Relaxed surfaces of ZnCo7 (P-6m2)

Miller indices refer to the conventional cell with roughly a = 5.0 Å, c = 4.1 Å. A slab's termination, or an adsorbate's site, needn't be the most stable one. Unless it was free, the lattice is the bulk crystal's, which may come from another functional.

A (0001) slab (21 Co and 3 Zn atoms, net moment 37.4 μB), relaxed in r2SCAN with the first 8 atoms held:
24
Lattice="5.0026 0 0 -2.5013 4.3324 0 0 0 24.1182" pbc="T T F"
Co 2.501 1.444 11.049
Co 0 1.468 11.049
Co -1.23 3.598 11.049
Co 1.23 3.598 11.049
Zn 0 0 13.069
Co -1.244 2.17 13.069
Co 1.244 2.17 13.069
Co 0 4.325 13.069
Co 0 1.458 7.029
Co -1.239 3.603 7.029
Co 1.239 3.603 7.029
Co 2.501 1.444 7.086
Zn 0 0 9.04
Co -1.244 2.17 9.005
Co 1.244 2.17 9.005
Co 0 4.324 9.005
Co 0 1.439 15.109
Co 2.501 1.444 15.065
Co -1.255 3.613 15.109
Co 1.255 3.613 15.109
Co -1.243 2.171 17.009
Co 1.243 2.171 17.009
Co 0 4.323 17.009
Zn 0 0 17.38

A (10-10) slab (21 Co and 3 Zn atoms, net moment 37 μB), relaxed in r2SCAN with the first 8 atoms held:
24
Lattice="4.0393 0 0 0 5.0026 0 0 0 25.573" pbc="T T F"
Co 0 0 11.35
Zn 0 2.501 11.342
Co 2.02 1.23 12.076
Co 2.02 3.773 12.076
Co 0 1.244 13.505
Co 0 3.758 13.505
Co 2.02 0 14.207
Co 2.02 2.501 14.231
Zn 0 0 6.869
Co 0 2.501 7.205
Co 2.02 1.256 7.736
Co 2.02 3.747 7.736
Co 0 1.217 9.179
Co 0 3.785 9.179
Co 2.02 2.501 9.846
Co 2.02 0 9.916
Zn 0 0 15.689
Co 0 2.501 15.699
Co 2.02 1.283 16.403
Co 2.02 3.72 16.403
Co 0 1.29 17.868
Co 0 3.713 17.868
Co 2.02 0 18.41
Co 2.02 2.501 18.453

A (20-21) slab (42 Co and 6 Zn atoms, net moment 75.3 μB), relaxed in r2SCAN with the first 16 atoms held:
48
Lattice="5.0026 0 0 2.5013 9.1669 0 0 0 23.9109" pbc="T T F"
Co 2.501 6.022 10.849
Co 5.003 6.033 10.828
Co 1.271 1.433 10.86
Co 3.731 1.433 10.86
Co 2.501 3.556 11.174
Zn 5.003 3.56 11.167
Co 3.758 8.145 11.164
Co 6.247 8.145 11.164
Co 2.501 0.426 12.737
Co 5.003 0.415 12.758
Co 3.731 4.993 12.769
Co 6.274 4.993 12.769
Co 1.257 2.538 13.073
Co 3.746 2.538 13.073
Co 2.501 7.116 13.083
Zn 5.003 7.119 13.076
Co 5.003 7.941 7.038
Co 1.235 3.437 7.127
Co 3.768 3.437 7.126
Zn 2.501 5.669 7.059
Co 2.501 8.224 7.087
Co 1.302 1.05 7.387
Co 3.702 1.05 7.387
Co 5.003 5.546 7.443
Co 5.003 2.455 8.91
Co 3.729 7.026 8.905
Co 6.277 7.026 8.905
Co 2.502 2.444 8.969
Co 1.279 4.613 9.228
Co 3.724 4.613 9.227
Co 5.003 9.123 9.245
Zn 5.003 0.008 9.302
Co 5.003 3.934 14.636
Co 2.501 3.997 14.698
Co 3.763 8.553 14.686
Co 6.241 8.554 14.686
Zn 2.501 1.526 14.974
Co 5.002 1.53 14.974
Co 3.733 6.096 15.002
Co 6.271 6.096 15.002
Co 2.501 7.625 16.473
Co 1.234 2.948 16.562
Co 3.769 2.948 16.562
Co 5.002 7.411 16.675
Co 1.181 0.486 16.817
Co 3.822 0.486 16.818
Co 5.002 5.061 16.766
Zn 2.501 5.136 17.08

A (30-31) slab (56 Co and 8 Zn atoms, net moment 100.2 μB), relaxed in r2SCAN with the first 24 atoms held:
64
Lattice="5.0026 0 0 2.5013 12.869 0 0 0 24.2187" pbc="T T F"
Co 2.501 0.937 10.387
Co 5.003 0.929 10.41
Co 1.257 3.075 10.406
Co 3.746 3.075 10.406
Co 3.731 9.262 11.101
Co 6.274 9.262 11.101
Co 2.501 11.408 11.096
Zn 5.003 11.41 11.089
Co 2.501 4.741 11.747
Co 5.003 4.733 11.769
Co 3.746 6.879 11.766
Co 6.26 6.879 11.766
Zn 2.501 2.345 12.449
Co 1.23 0.196 12.461
Co 3.773 0.196 12.461
Co 5.003 2.342 12.456
Co 2.501 8.544 13.107
Co 5.003 8.536 13.129
Co 3.746 10.682 13.126
Co 6.26 10.682 13.126
Co 1.23 4 13.82
Co 3.773 4 13.82
Zn 2.501 6.148 13.809
Co 5.003 6.146 13.816
Zn 5.002 0.057 6.86
Co 3.77 10.708 7.127
Co 6.236 10.707 7.127
Co 5.002 12.849 7.166
Co 2.506 6.055 7.72
Co 5.006 6.347 7.732
Co 3.701 8.37 7.726
Co 6.306 8.369 7.725
Zn 5.001 3.821 8.083
Co 1.246 1.654 8.384
Co 3.756 1.654 8.384
Co 2.5 3.726 8.467
Co 5.004 9.981 9.027
Co 3.726 12.16 9.042
Co 6.278 12.16 9.042
Co 2.501 9.969 9.086
Co 1.231 5.422 9.698
Co 3.773 5.423 9.698
Co 2.501 7.551 9.725
Zn 5.003 7.615 9.772
Co 1.21 1.632 14.496
Co 3.792 1.632 14.496
Co 5.003 12.335 14.523
Co 2.502 12.366 14.507
Co 5.002 9.989 15.144
Co 3.771 7.806 15.173
Co 6.235 7.806 15.173
Zn 2.501 9.965 15.164
Co 2.501 3.317 15.773
Co 5.002 3.262 15.847
Co 1.216 5.411 15.863
Co 3.787 5.411 15.863
Co 2.501 1.001 16.396
Co 3.789 11.608 16.533
Co 6.216 11.608 16.533
Zn 5.002 0.916 16.714
Co 2.501 7.13 17.076
Co 5.003 7.11 17.084
Co 3.835 9.223 17.129
Co 6.17 9.222 17.129
